Relaxed structures from a DFT study of the coincidence interface of B20 CoSi(001) with Ti(0001)

They can include metastable forms and reference structures, such as a clean host or a free molecule. Learned potentials proposed many of the starting structures, and made any amorphous part.

A slab (Co46Si46Ti60), relaxed in r2SCAN with the first 15 atoms held:
152
Lattice="8.7644 0 0 -4.3822 13.1466 0 0 0 29.5203" pbc="T T F"
Ti 0 1.753 23.52
Ti 2.921 1.753 23.52
Ti 5.843 1.753 23.52
Ti -1.461 4.382 23.52
Ti 1.461 4.382 23.52
Ti 4.382 4.382 23.52
Ti 0 7.012 23.52
Ti 2.921 7.012 23.52
Ti 5.843 7.012 23.52
Ti -1.461 9.641 23.52
Ti 1.461 9.641 23.52
Ti 4.382 9.641 23.52
Ti -2.921 12.27 23.52
Ti 0 12.27 23.52
Ti 2.921 12.27 23.52
Si 2.853 2.309 7.795
Si 7.239 2.306 7.802
Co -0.72 4.495 7.833
Co 3.661 4.497 7.829
Si -1.527 6.705 7.783
Si 2.855 6.71 7.783
Co -0.718 8.891 7.844
Co 3.667 8.894 7.848
Si -1.527 11.083 7.815
Si 2.858 11.083 7.819
Co 3.666 0.112 7.859
Co 8.05 0.112 7.861
Si 1.472 0.053 8.42
Si 5.855 0.053 8.416
Si 1.466 4.437 8.397
Si 5.849 4.436 8.397
Si -2.91 8.834 8.417
Si 1.472 8.831 8.413
Co 0.628 2.28 8.642
Co 5.007 2.277 8.633
Co 0.625 6.672 8.615
Co 5.009 6.676 8.614
Co 0.63 11.053 8.65
Co 5.012 11.056 8.659
Co 2.759 1.371 9.926
Co 7.152 1.365 9.93
Si -0.737 3.598 9.923
Si 3.637 3.604 9.914
Co -1.619 5.76 9.905
Co 2.758 5.761 9.898
Si -0.741 7.99 9.922
Si 3.65 7.991 9.93
Co -1.619 10.143 9.942
Co 2.767 10.143 9.945
Si -0.739 12.362 9.953
Si 3.647 12.363 9.961
Si 5.016 1.383 10.734
Si 0.625 5.782 10.715
Si 5.009 5.785 10.701
Si 0.624 1.391 10.754
Co 5.9 3.533 10.772
Co 1.504 3.556 10.799
Co 1.508 7.934 10.771
Co 5.892 7.952 10.797
Si 0.632 10.169 10.753
Si 5.016 10.176 10.772
Co -2.867 12.304 10.833
Co 1.513 12.303 10.818
Co 3.677 4.492 12.042
Co 3.718 0.085 12.098
Co 8.08 0.068 12.117
Si 2.822 2.254 12.112
Co -0.685 4.465 12.062
Si -1.559 6.633 12.119
Si 2.805 6.631 12.128
Co -0.677 8.858 12.077
Co 3.709 8.86 12.086
Si 7.207 2.215 12.172
Si -1.56 10.998 12.205
Si 2.826 11.01 12.201
Co 4.975 2.285 12.938
Si 5.829 4.441 12.852
Co 0.597 6.665 12.942
Co 4.959 6.664 12.902
Si 1.451 8.789 12.913
Si 1.447 0.022 12.962
Si 5.844 0.019 12.98
Co 0.575 2.278 12.984
Si 1.414 4.478 12.969
Si -2.931 8.835 12.99
Co 0.582 11.064 13.026
Co 4.967 11.026 13.065
Co 2.788 1.367 14.192
Co -1.594 5.676 14.201
Si 3.676 3.637 14.34
Co 2.729 5.787 14.283
Co 2.71 9.999 14.279
Co 7.153 1.228 14.378
Si -0.539 7.927 14.355
Si 3.754 8 14.413
Co -1.525 10.064 14.355
Si -0.674 3.565 14.451
Si -0.619 12.366 14.525
Si 3.587 12.161 14.604
Co 5.86 3.615 15.043
Si 4.925 5.759 14.999
Co 6.02 7.779 15.026
Si 0.648 1.396 15.134
Si 4.961 1.509 15.089
Co 1.609 3.518 15.102
Co -2.811 12.32 15.136
Si 0.641 10.187 15.244
Ti 0.375 5.672 15.574
Ti 5.123 10.119 15.626
Ti 1.773 7.909 16.197
Ti 1.312 12.746 16.577
Ti 2.873 0.652 16.673
Ti 7.131 2.347 16.741
Ti 2.952 5.317 16.79
Ti -1.172 8.204 16.776
Ti 2.731 10.495 16.796
Ti 6.442 5.348 16.932
Ti -1.14 11.092 16.892
Ti 4.665 7.59 16.992
Ti 4.235 12.928 16.953
Ti 4.367 2.945 17.141
Ti 0.967 3.123 17.225
Ti 0.236 6.591 18.553
Ti 0.992 9.548 18.708
Ti 4.442 9.778 18.81
Ti 2.824 7.236 18.934
Ti 5.821 1.538 19.008
Ti -2.854 12.211 19.029
Ti -0.122 12.339 19.022
Ti -1.238 4.061 19.059
Ti 4.654 4.766 19.085
Ti 2.726 12.166 19.064
Ti -0.092 1.599 19.176
Ti 2.807 1.753 19.167
Ti 6.264 6.954 19.154
Ti -1.635 9.636 19.186
Ti 1.912 4.446 19.285
Ti 4.328 2.79 21.313
Ti 0.038 5.379 21.313
Ti 1.439 7.965 21.307
Ti 4.469 7.981 21.299
Ti 2.863 10.464 21.338
Ti 2.862 0.059 21.401
Ti 5.793 0.116 21.404
Ti 1.382 2.694 21.422
Ti 7.234 2.688 21.431
Ti 3.014 5.436 21.448
Ti -3.001 10.584 21.376
Ti -0.003 10.631 21.369
Ti 4.352 13.143 21.401
Ti 5.925 5.325 21.463
Ti -1.365 7.949 21.457

A slab (Co47Si47Ti60), relaxed in r2SCAN with the first 15 atoms held:
154
Lattice="8.7644 0 0 -4.3822 13.1466 0 0 0 29.5203" pbc="T T F"
Ti 0 1.753 23.52
Ti 2.921 1.753 23.52
Ti 5.843 1.753 23.52
Ti -1.461 4.382 23.52
Ti 1.461 4.382 23.52
Ti 4.382 4.382 23.52
Ti 0 7.012 23.52
Ti 2.921 7.012 23.52
Ti 5.843 7.012 23.52
Ti -1.461 9.641 23.52
Ti 1.461 9.641 23.52
Ti 4.382 9.641 23.52
Ti -2.921 12.27 23.52
Ti 0 12.27 23.52
Ti 2.921 12.27 23.52
Si 3.682 1.624 7.608
Si 8.065 1.622 7.617
Si -0.701 6.016 7.632
Si 3.682 6.018 7.624
Si -0.703 10.385 7.644
Si 3.68 10.386 7.646
Co 0.107 3.812 7.662
Co 4.492 3.815 7.654
Co 0.107 8.197 7.691
Co 4.492 8.198 7.683
Co 0.107 12.565 7.674
Co 4.49 12.564 7.677
Si 2.297 3.754 8.218
Si 6.68 3.754 8.228
Si 2.298 8.137 8.247
Si -2.088 12.506 8.232
Si 2.296 12.505 8.237
Si -2.086 8.137 8.254
Co 1.451 1.592 8.448
Co 5.837 1.591 8.444
Co 1.452 5.986 8.458
Co 5.836 5.983 8.463
Co -2.93 10.359 8.486
Co 1.452 10.357 8.482
Co 3.585 0.681 9.732
Co 7.975 0.681 9.744
Si 0.088 2.914 9.747
Si 4.478 2.915 9.731
Co 3.59 5.068 9.74
Co -0.788 5.069 9.752
Si 0.088 7.296 9.778
Si 4.474 7.299 9.767
Co -0.799 9.45 9.778
Co 3.588 9.449 9.775
Si 0.081 11.671 9.769
Si 4.468 11.674 9.776
Si 5.837 0.699 10.538
Si 1.451 0.7 10.554
Co 2.34 2.865 10.58
Co 6.722 2.861 10.603
Si 1.448 5.095 10.556
Si 5.849 5.093 10.558
Co -2.043 7.241 10.641
Co 2.336 7.245 10.623
Si -2.934 9.475 10.599
Si 1.45 9.472 10.593
Co -2.05 11.612 10.646
Co 2.338 11.614 10.637
Si 3.65 1.558 11.922
Co 0.13 3.773 11.903
Co 4.534 3.787 11.878
Co 0.133 8.161 11.936
Co 4.521 8.153 11.929
Co 0.141 12.548 11.902
Co 4.516 12.544 11.924
Si 8.024 1.55 11.97
Si -0.752 5.922 12.014
Si 3.649 5.928 11.957
Si -0.746 10.312 12.018
Si 3.64 10.307 12.021
Co 5.801 1.623 12.746
Si 2.289 3.736 12.693
Co 1.406 1.609 12.756
Si 6.677 3.745 12.77
Co 5.802 5.911 12.8
Co 1.388 5.968 12.795
Si -2.096 8.098 12.781
Si 2.269 8.088 12.775
Co 1.401 10.369 12.838
Si -2.112 12.494 12.768
Si 2.28 12.514 12.756
Co -3.003 10.362 12.877
Co 3.604 0.698 14.025
Co 7.935 0.668 14.122
Co 3.598 5.009 14.06
Si 4.697 3.037 14.178
Co -0.829 4.963 14.186
Si 4.476 7.162 14.172
Co 3.553 9.343 14.163
Co -0.789 9.421 14.157
Si 0.088 2.851 14.28
Si 0.073 11.735 14.289
Si 0.095 7.248 14.36
Si 4.447 11.592 14.403
Si 1.44 0.739 14.839
Si 1.417 4.899 14.814
Si 5.742 0.821 14.862
Co 2.466 2.825 14.85
Co -2.082 7.119 14.898
Si 1.403 9.439 14.924
Co 2.302 7.104 14.989
Si -2.974 9.352 14.972
Co -2.072 11.622 15.026
Co 2.231 11.723 15
Ti 5.715 5.17 15.737
Ti 7.114 2.683 16.287
Ti 4.329 2.581 16.647
Ti -0.223 5.533 16.672
Ti 4.423 7.822 16.695
Ti 4.363 13.014 16.716
Ti 2.967 0.097 16.784
Ti 1.244 2.669 16.793
Ti 2.903 5.268 16.806
Ti 3.069 10.384 16.783
Ti 0.037 10.623 16.804
Ti -1.487 8.089 16.888
Ti 1.436 7.951 17.037
Ti -2.859 10.676 17.147
Ti 1.594 12.983 17.109
Ti 7.249 4.231 18.777
Ti -0.227 1.643 18.919
Ti 4.427 4.324 18.868
Ti 5.841 6.811 18.889
Ti 2.935 1.821 18.986
Ti 5.785 1.793 19.014
Ti 1.349 4.421 19.003
Ti -0.053 6.901 19.101
Ti 2.992 6.955 19.085
Ti 4.41 9.394 19.058
Ti -1.307 9.587 19.132
Ti 1.481 9.765 19.107
Ti 3.132 12.066 19.113
Ti -0.141 12.192 19.107
Ti -2.908 12.507 19.125
Ti 5.871 0.062 21.345
Ti 1.42 2.685 21.339
Ti 7.288 2.739 21.345
Ti 5.84 5.339 21.286
Ti -0.008 0.136 21.424
Ti 2.952 0.139 21.427
Ti 4.379 2.726 21.384
Ti -0.029 5.311 21.395
Ti 2.905 5.283 21.38
Ti -1.502 7.94 21.409
Ti 4.409 7.93 21.415
Ti 1.447 7.953 21.367
Ti -2.913 10.641 21.351
Ti 0.018 10.592 21.443
Ti 2.963 10.564 21.433

A slab (Co48Si48Ti60), relaxed in r2SCAN with the first 15 atoms held:
156
Lattice="8.7644 0 0 -4.3822 13.1466 0 0 0 29.5203" pbc="T T F"
Ti 0 1.753 23.52
Ti 2.921 1.753 23.52
Ti 5.843 1.753 23.52
Ti -1.461 4.382 23.52
Ti 1.461 4.382 23.52
Ti 4.382 4.382 23.52
Ti 0 7.012 23.52
Ti 2.921 7.012 23.52
Ti 5.843 7.012 23.52
Ti -1.461 9.641 23.52
Ti 1.461 9.641 23.52
Ti 4.382 9.641 23.52
Ti -2.921 12.27 23.52
Ti 0 12.27 23.52
Ti 2.921 12.27 23.52
Si -0.979 6.506 7.448
Si 3.403 6.508 7.431
Si 3.398 2.102 7.492
Si 7.781 2.105 7.501
Co -0.176 4.287 7.514
Co 4.208 4.286 7.504
Co -0.173 8.702 7.506
Co 4.212 8.705 7.492
Si -0.98 10.901 7.492
Si 3.403 10.905 7.485
Co -0.17 13.071 7.556
Co 4.214 13.074 7.552
Si 2.01 4.226 8.064
Si 6.395 4.226 8.075
Si -2.365 8.643 8.075
Si 2.017 8.642 8.064
Si -2.364 13.013 8.113
Si 2.021 13.013 8.114
Co 1.171 2.08 8.343
Co 5.554 2.077 8.338
Co 1.171 6.471 8.27
Co 5.557 6.469 8.268
Co -3.207 10.873 8.324
Co 1.173 10.874 8.323
Co 3.303 5.555 9.546
Co 3.3 1.172 9.637
Co 7.694 1.175 9.641
Si -0.197 3.398 9.615
Si 4.181 3.393 9.598
Co -1.067 5.558 9.568
Si -0.188 7.797 9.579
Si 4.197 7.799 9.554
Co -1.068 9.957 9.612
Co 3.308 9.959 9.598
Si 4.196 12.182 9.648
Si -0.193 12.177 9.653
Si 1.166 5.575 10.371
Si 5.56 5.565 10.355
Co -2.317 7.738 10.428
Co 2.055 7.749 10.411
Si -3.195 9.985 10.414
Si 1.171 9.989 10.419
Si 1.166 1.199 10.472
Si 5.555 1.199 10.461
Co 2.053 3.334 10.477
Co 6.445 3.331 10.477
Co -2.328 12.12 10.535
Co 2.056 12.13 10.514
Co 4.242 4.257 11.715
Si 3.367 6.419 11.703
Co -0.148 8.656 11.735
Co 4.253 8.664 11.691
Co -0.147 4.268 11.751
Si -1.018 6.416 11.791
Si 3.377 10.824 11.829
Co -0.14 13.042 11.82
Co 4.245 13.041 11.834
Si 3.354 2.03 11.862
Si 7.746 2.036 11.898
Si -1.018 10.808 11.882
Co 5.523 6.426 12.538
Si 1.992 8.619 12.535
Si 1.967 4.215 12.579
Si 6.391 4.232 12.59
Co 1.117 6.501 12.576
Si -2.359 8.602 12.575
Co 5.52 2.091 12.711
Co -3.256 10.818 12.711
Co 1.115 10.848 12.691
Si -2.386 12.967 12.704
Si 2.002 12.981 12.69
Co 1.097 2.109 12.764
Co 3.279 5.553 13.782
Si 4.237 7.767 13.843
Co -1.072 5.516 13.949
Co 3.319 9.86 13.896
Co 3.299 1.162 14.017
Si 4.163 3.434 14.038
Co -1.04 9.851 14.017
Co 7.67 1.129 14.093
Si -0.151 7.722 14.134
Si -0.177 12.141 14.24
Si 4.201 12.072 14.203
Si -0.188 3.386 14.317
Si 1.198 5.627 14.66
Si 5.333 5.598 14.726
Co -2.372 7.592 14.692
Co 2.178 7.691 14.744
Co 6.315 3.497 14.848
Si 1.173 9.797 14.765
Si 1.165 1.186 14.877
Si 5.489 1.216 14.869
Co 2.087 3.416 14.903
Si 5.503 9.779 14.851
Co -2.337 11.975 14.921
Co 2.024 12.066 14.915
Ti 4.378 7.785 16.465
Ti 3.037 10.41 16.49
Ti 2.952 5.277 16.56
Ti 2.95 0.187 16.667
Ti 7.286 2.451 16.688
Ti 4.347 2.711 16.697
Ti -0.103 5.009 16.667
Ti -1.539 8.111 16.726
Ti -0.12 10.782 16.719
Ti 4.361 13.04 16.729
Ti 1.414 7.822 16.865
Ti 1.42 2.624 17.058
Ti 5.944 5.239 17.073
Ti 1.5 13.085 17.062
Ti -2.912 10.714 17.159
Ti -0.179 6.812 18.936
Ti 3.066 6.894 18.95
Ti -0.189 1.556 19.044
Ti -1.292 4.169 19.046
Ti 4.234 4.28 19.02
Ti 1.488 4.566 19.017
Ti 5.817 7.155 19.016
Ti 4.238 9.45 18.968
Ti 1.439 9.769 18.962
Ti 3.093 12.03 19.023
Ti 3.071 1.68 19.068
Ti 5.798 1.886 19.059
Ti -1.284 9.513 19.064
Ti -0.157 12.153 19.082
Ti -2.887 12.486 19.109
Ti 5.858 0.06 21.313
Ti 1.443 2.711 21.3
Ti 5.85 5.324 21.314
Ti 1.442 7.956 21.285
Ti -2.926 10.569 21.293
Ti -0.014 0.082 21.442
Ti 2.935 0.087 21.439
Ti 4.384 2.717 21.43
Ti 7.307 2.711 21.436
Ti 2.93 5.346 21.407
Ti 0.003 5.359 21.412
Ti -1.453 7.947 21.418
Ti 4.374 7.969 21.397
Ti 0.015 10.58 21.424
Ti 2.926 10.57 21.399

A slab (Co49Si49Ti60), relaxed in r2SCAN with the first 15 atoms held:
158
Lattice="8.7644 0 0 -4.3822 13.1466 0 0 0 29.5203" pbc="T T F"
Ti 0 1.753 23.52
Ti 2.921 1.753 23.52
Ti 5.843 1.753 23.52
Ti -1.461 4.382 23.52
Ti 1.461 4.382 23.52
Ti 4.382 4.382 23.52
Ti 0 7.012 23.52
Ti 2.921 7.012 23.52
Ti 5.843 7.012 23.52
Ti -1.461 9.641 23.52
Ti 1.461 9.641 23.52
Ti 4.382 9.641 23.52
Ti -2.921 12.27 23.52
Ti 0 12.27 23.52
Ti 2.921 12.27 23.52
Si -0.718 6.625 7.239
Si 3.666 6.629 7.249
Co 0.096 0.066 7.314
Co 4.475 0.064 7.338
Si 3.668 2.244 7.294
Si -0.717 2.253 7.272
Co 0.093 4.425 7.31
Co 4.475 4.421 7.323
Co 0.09 8.823 7.284
Co 4.472 8.824 7.293
Si -0.715 11.036 7.263
Si 3.667 11.028 7.262
Si 2.281 0.004 7.907
Si 6.666 0.003 7.883
Si 2.278 4.364 7.871
Si 6.664 4.364 7.873
Si -2.106 8.756 7.859
Si 2.28 8.764 7.865
Co 1.438 2.225 8.121
Co 5.822 2.225 8.139
Co 1.437 6.591 8.074
Co 5.817 6.595 8.086
Co -2.942 10.995 8.104
Co 1.436 11.002 8.106
Co 3.581 1.313 9.432
Co 7.923 1.325 9.397
Si 0.061 3.533 9.412
Si 4.444 3.527 9.425
Co -0.815 5.684 9.373
Co 3.567 5.681 9.372
Si 0.064 7.904 9.352
Si 4.46 7.928 9.369
Co -0.812 10.067 9.363
Co 3.583 10.095 9.388
Si 0.074 12.311 9.426
Si 4.45 12.316 9.387
Si 1.459 1.358 10.231
Si 1.428 5.695 10.185
Si 5.814 5.695 10.191
Co -2.064 7.849 10.232
Co 2.324 7.847 10.207
Si -2.941 10.114 10.214
Si 1.452 10.101 10.181
Si 5.826 1.345 10.278
Co 2.315 3.47 10.301
Co 6.695 3.48 10.29
Co -2.063 12.265 10.299
Co 2.33 12.262 10.295
Co 0.091 0.129 11.442
Co 0.136 8.74 11.472
Co 4.501 8.789 11.515
Si -0.782 10.857 11.543
Co 4.497 0.023 11.582
Co 0.115 4.401 11.558
Co 4.499 4.383 11.563
Si -0.765 6.529 11.61
Si 3.63 6.542 11.56
Si 3.604 2.15 11.696
Si 7.983 2.21 11.691
Si 3.688 11.023 11.674
Si 2.236 8.695 12.317
Si 2.221 4.329 12.437
Si 6.636 4.359 12.449
Co 1.38 6.591 12.417
Co 5.776 6.553 12.404
Si -2.115 8.706 12.367
Co 1.391 10.935 12.404
Co -2.936 10.874 12.47
Si -2.288 13.07 12.535
Si 2.321 13.107 12.542
Co 1.349 2.233 12.584
Co 5.752 2.241 12.574
Co 3.45 9.976 13.64
Si -0.056 12.09 13.571
Co 3.524 5.671 13.651
Si 4.551 7.994 13.722
Co -0.69 9.883 13.663
Co 4.357 12.462 13.696
Co 3.505 1.24 13.849
Co -0.813 5.634 13.78
Co 7.897 1.487 13.904
Si 0.153 7.798 13.936
Si 4.406 3.554 13.967
Si 0.056 3.538 14.206
Co -2.055 7.711 14.532
Si 1.444 5.75 14.567
Si 5.581 5.763 14.629
Co 2.456 7.82 14.618
Si 1.398 9.889 14.587
Si 1.327 1.215 14.711
Si 5.924 1.444 14.788
Co 2.292 3.504 14.776
Co 6.56 3.672 14.774
Co -2.027 12.072 14.785
Co 2.026 12.185 14.76
Si 4.723 10.918 15.107
Si -2.041 9.751 15.363
Si -0.055 13.114 15.566
Ti 4.132 13.068 16.332
Ti 3.222 5.318 16.392
Ti 4.624 8.014 16.356
Ti 4.319 2.523 16.599
Ti 0.077 5.066 16.579
Ti -0.008 10.764 16.573
Ti 7.283 2.593 16.749
Ti -1.305 7.744 16.731
Ti 2.828 10.382 16.693
Ti 1.57 7.732 16.751
Ti 2.439 0.141 17.03
Ti 1.468 2.688 16.952
Ti 6.024 5.21 17.025
Ti 5.947 0.147 17.296
Ti -3.079 10.72 17.372
Ti -0.173 1.514 18.916
Ti 3.125 6.84 18.864
Ti -1.161 4.245 19.031
Ti 4.3 4.256 18.953
Ti 1.576 4.564 18.954
Ti -0.076 6.824 18.953
Ti 5.835 7.147 18.982
Ti 4.103 9.379 19.032
Ti -1.338 9.467 19.04
Ti 1.33 9.712 18.964
Ti 3.109 1.723 19.107
Ti 3.07 11.985 19.057
Ti -0.253 12.109 19.057
Ti 5.875 2.01 19.172
Ti -2.99 12.486 19.335
Ti 5.813 0.025 21.264
Ti 1.432 2.697 21.288
Ti 5.879 5.304 21.289
Ti 1.487 7.948 21.299
Ti -2.947 10.468 21.252
Ti 8.679 0.14 21.436
Ti 4.377 2.75 21.442
Ti 2.941 5.332 21.383
Ti 0.034 5.354 21.413
Ti 4.369 7.918 21.399
Ti -1.415 7.957 21.405
Ti -0.047 10.602 21.405
Ti 2.934 10.611 21.434
Ti 2.961 0.113 21.481
Ti 7.334 2.74 21.454

A slab (Co48Si48Ti60), relaxed in r2SCAN with the first 15 atoms held:
156
Lattice="8.7644 0 0 -4.3822 13.1466 0 0 0 29.5203" pbc="T T F"
Ti 1.461 0.876 23.52
Ti 4.382 0.876 23.52
Ti 7.304 0.876 23.52
Ti 0 3.506 23.52
Ti 2.921 3.506 23.52
Ti 5.843 3.506 23.52
Ti -1.461 6.135 23.52
Ti 1.461 6.135 23.52
Ti 4.382 6.135 23.52
Ti -2.921 8.764 23.52
Ti 0 8.764 23.52
Ti 2.921 8.764 23.52
Ti -1.461 11.394 23.52
Ti 1.461 11.394 23.52
Ti 4.382 11.394 23.52
Si 0.453 6.81 7.447
Co 1.263 0.257 7.542
Co 5.647 0.261 7.534
Si 0.453 2.436 7.508
Si 4.834 2.439 7.509
Co 1.263 4.607 7.532
Co 5.644 4.61 7.537
Si 4.836 6.812 7.463
Co 1.26 9.011 7.48
Co 5.64 9.009 7.495
Si 0.455 11.229 7.453
Si 4.837 11.224 7.467
Si 3.453 0.198 8.102
Si 7.835 0.199 8.105
Si -0.933 4.549 8.087
Si 3.451 4.55 8.098
Si -0.936 8.947 8.052
Si 3.447 8.949 8.065
Co -1.777 6.78 8.291
Co 2.609 6.777 8.29
Co -1.777 11.193 8.291
Co 2.608 11.191 8.289
Co 2.607 2.412 8.352
Co 6.989 2.413 8.353
Si 1.244 8.107 9.548
Co 0.358 1.503 9.645
Co 4.742 1.504 9.641
Si 1.237 3.717 9.638
Si 5.623 3.723 9.645
Co 0.357 5.869 9.579
Co 4.752 5.873 9.596
Si 5.625 8.111 9.575
Co 0.356 10.274 9.56
Co 4.749 10.274 9.582
Si -3.14 12.504 9.627
Si 1.247 12.507 9.61
Si -1.781 5.889 10.409
Si 2.613 5.886 10.395
Co -0.891 8.049 10.409
Co 3.502 8.047 10.427
Si -1.781 10.301 10.382
Si 2.618 10.295 10.369
Si 2.603 1.535 10.47
Si 6.992 1.53 10.466
Co -0.892 3.66 10.519
Co 3.495 3.663 10.519
Co 3.489 12.448 10.491
Co -0.901 12.461 10.473
Co 1.301 8.973 11.665
Co 5.665 8.977 11.718
Si 0.419 11.141 11.746
Co 1.286 0.217 11.8
Co 5.684 0.215 11.787
Co 1.303 4.585 11.774
Co 5.673 4.589 11.806
Si 0.418 6.727 11.751
Si 4.806 6.737 11.819
Si 4.797 11.134 11.832
Si 0.413 2.356 11.912
Si 4.799 2.362 11.894
Si -0.968 8.924 12.495
Si 3.456 8.947 12.543
Si -0.965 4.533 12.64
Co -1.831 6.811 12.636
Co 2.593 6.769 12.588
Co 2.56 11.137 12.616
Co -1.846 11.192 12.637
Si 7.83 0.14 12.676
Si 3.421 0.153 12.65
Si 3.441 4.55 12.664
Co 2.555 2.412 12.75
Co 6.934 2.395 12.767
Si 1.261 8.095 13.844
Co 0.337 10.195 13.782
Co 0.347 5.874 13.873
Co 4.734 1.413 14.027
Co 4.74 5.882 14.012
Co 4.764 10.215 13.97
Si 1.246 12.412 14.021
Co 0.366 1.431 14.089
Si 5.645 8.089 14.146
Si 5.627 3.689 14.243
Si 1.25 3.757 14.196
Si -3.104 12.413 14.294
Co 3.405 8.097 14.728
Si -1.748 10.128 14.656
Si 2.395 10.172 14.749
Si -1.781 5.972 14.774
Si 2.493 5.991 14.8
Co -0.782 8.033 14.752
Si 2.605 1.448 14.863
Si 6.943 1.424 14.885
Co -0.907 3.675 14.916
Co 3.45 3.789 14.921
Co 3.421 12.249 14.853
Co -0.843 12.311 14.881
Ti 0.08 5.318 16.506
Ti 1.453 7.976 16.494
Ti 0.027 10.451 16.547
Ti 4.461 2.414 16.63
Ti 1.389 13.016 16.64
Ti -0.048 0.152 16.684
Ti 5.707 4.969 16.693
Ti -3.022 10.758 16.693
Ti 1.448 2.723 16.766
Ti 4.356 7.767 16.769
Ti -1.491 7.941 16.893
Ti -1.499 13.141 17.024
Ti 7.338 2.688 17.089
Ti 2.937 5.079 17.09
Ti 3.009 10.504 17.093
Ti 5.676 8.964 18.949
Ti 4.522 0.965 19.046
Ti 1.273 1.054 19.034
Ti 0.17 3.728 19.035
Ti -1.487 5.991 18.963
Ti 1.317 6.308 18.955
Ti 4.55 6.257 19.044
Ti 2.888 8.616 19.034
Ti 0.146 8.886 18.967
Ti -1.43 11.225 19.014
Ti 1.304 11.505 19.016
Ti 7.244 0.731 19.057
Ti 2.963 3.314 19.087
Ti 5.684 3.623 19.082
Ti 4.539 11.595 19.051
Ti 7.316 2.565 21.311
Ti 2.919 5.205 21.297
Ti -1.477 7.817 21.292
Ti 2.924 10.454 21.314
Ti -1.476 13.065 21.303
Ti 1.456 2.55 21.44
Ti 4.391 2.544 21.433
Ti 0.004 5.207 21.4
Ti 5.854 5.197 21.42
Ti 1.453 7.802 21.4
Ti 4.392 7.821 21.424
Ti -2.92 10.422 21.414
Ti 0.007 10.43 21.408
Ti 1.46 13.065 21.422
Ti 4.381 13.073 21.432
